Relaxed crystal structures

Gd3Co (Pnma), relaxed in r2SCAN:
{"group": "Pnma", "cell": {"a": 6.927, "b": 9.773, "c": 6.319}, "sites": [["Gd", "4c", 0.0365, 0.25, 0.1379], ["Gd", "8d", 0.1734, 0.0688, 0.6791], ["Co", "4c", 0.3856, 0.25, 0.949]]}
